Relaxed point defects in Ag3Cu3P2S8 (P1)

Each is one defect in a periodic cell, named by the atoms that it adds and removes. Nearby atoms may have rearranged, and its site needn't be the most stable one. Unless it was free, the lattice is the bulk crystal's, which may come from another functional.

One interstitial Co atom (Ag12CoCu12P8S32, atomic moments summing to 1 μB), loosely relaxed in r2SCAN:
65
Lattice="6.2548 -6.305 7.7088 -6.1573 6.4214 7.7005 -6.2678 -6.3091 7.7062" pbc="T T T"
S -0.891 -1.187 2.152
P -0.055 -0.198 3.787
S -0.811 -1.069 5.495
Ag 0.032 -3.55 5.932
Cu -3.055 -0.894 5.859
S -3.623 -3.137 5.994
S 2.499 -3.112 5.976
S -3.669 3.205 5.954
S -3.939 -6.06 7.616
Ag 0.087 -0.045 7.633
S 2.57 -6.055 7.748
P -3.239 -4.122 7.749
P 3.136 -4.043 7.698
S -3.75 0.24 7.695
P -3.105 2.221 7.693
S -1.174 -4.189 8.068
S 2.317 -3.068 9.347
S -3.961 3.189 9.324
Cu -3.296 -7.332 9.426
S -4.025 -3.126 9.391
Cu -6.273 -3.223 9.64
Cu -3.16 -0.96 9.594
Cu -6.209 3.119 9.609
Cu 3.075 -7.286 9.664
Cu 0.06 -3.108 9.711
S -7.121 -1.087 9.793
S -0.869 -1.027 9.807
Co -0.83 -5.582 9.932
S -4.246 -6.736 11.444
S -6.879 -4.537 11.417
Ag -3.046 -4.471 11.445
Ag 3.132 -4.357 11.414
P -6.346 -0.085 11.431
P -0.08 -0.001 11.439
S -6.881 1.892 11.415
S -4.267 -0.305 11.498
Ag -3.127 1.995 11.462
S 2.103 -6.662 11.653
P 0.082 -6.199 11.658
S -0.506 -4.16 11.693
S -7.184 -0.932 13.097
S -0.981 -0.716 13.14
S -0.87 -7.249 13.151
Ag 0.171 -9.599 13.365
Cu -3.145 -7.15 13.411
Ag -6.143 -3.24 13.454
Cu -9.443 -0.813 13.462
Cu -3.277 -0.802 13.507
S -3.674 -3.082 13.648
Ag 0.18 -2.751 13.876
Ag -6.002 0.008 15.075
Ag 0.025 -6.359 15.343
S -3.714 -6.02 15.362
P -3.119 -4.022 15.4
Ag -0.067 0.111 15.414
S -1.09 -10.222 15.48
S -7.338 -4.11 15.468
S -1.074 -4.039 15.549
S -7.254 -1.167 16.925
S -3.957 -3.016 17.024
Cu -6.217 -3.117 17.225
Cu -3.156 -7.195 17.273
S -6.856 -4.332 19.018
Ag -3.156 -4.352 19.072
S -4.277 -6.623 19.208

One interstitial Co atom (Ag12CoCu12P8S32, charge +2, atomic moments summing to 2.8 μB), loosely relaxed in r2SCAN:
65
Lattice="6.2548 -6.305 7.7088 -6.1573 6.4214 7.7005 -6.2678 -6.3091 7.7062" pbc="T T T"
S -0.875 -1.208 2.122
P -0.113 -0.216 3.788
S -0.911 -0.997 5.503
Ag 0.048 -3.373 5.698
Cu -3.172 -0.879 5.78
S -3.587 3.217 5.94
S -3.756 -3.126 5.958
S 2.501 -3.149 5.995
Ag -0.001 -6.238 7.65
Ag -6.275 -6.228 7.74
S -3.776 -6.066 7.698
S 2.491 -6.101 7.705
P -3.166 -4.069 7.691
P 3.091 -4.098 7.728
Ag 0.034 0.017 7.676
S -3.659 0.277 7.689
P -3.034 2.271 7.689
S -1.121 -3.965 7.839
Ag -6.071 0.104 8.1
S -3.995 -3.049 9.309
S -3.858 3.263 9.317
S 2.245 -3.147 9.384
Cu -3.174 -7.276 9.579
Cu 3.105 -7.276 9.595
Cu -6.22 -3.259 9.645
Cu -3.121 -0.893 9.621
Cu -6.106 3.098 9.6
Cu -0.025 -3.16 9.654
S -0.882 -7.444 9.814
S -7.138 -1.179 9.938
S -0.842 -1.05 9.873
Ag -3.2 -4.664 11.034
P -0.064 -6.5 11.437
S -6.903 -4.556 11.369
S -0.679 -4.469 11.441
Ag 3.097 -4.416 11.448
S -6.862 1.839 11.353
Ag -3.176 1.945 11.442
S -4.305 -6.834 11.55
S 1.98 -6.718 11.523
P -6.309 -0.131 11.54
P -0.058 -0.044 11.514
S -4.229 -0.363 11.556
S -0.876 -0.801 13.248
S -0.905 -7.138 13.25
Ag -6.06 -3.294 13.346
S -7.092 -0.92 13.258
Ag 0.053 -9.687 13.453
Co -1.762 -4.962 13.457
Ag 0.25 -3.015 13.455
Cu -3.147 -0.873 13.5
Cu -9.372 -0.806 13.505
Cu -3.209 -7.178 13.578
S -3.583 -3.225 13.689
S -1.141 -10.251 15.543
S -3.715 -6.061 15.511
S -7.258 -3.953 15.482
P -3.173 -4.041 15.548
S -1.067 -4 15.502
S -3.943 -3.022 17.137
Cu -6.202 -3.151 17.311
Cu -3.169 -7.32 17.386
S -6.902 -4.389 19.089
Ag -3.123 -4.363 19.219
S -4.251 -6.623 19.272
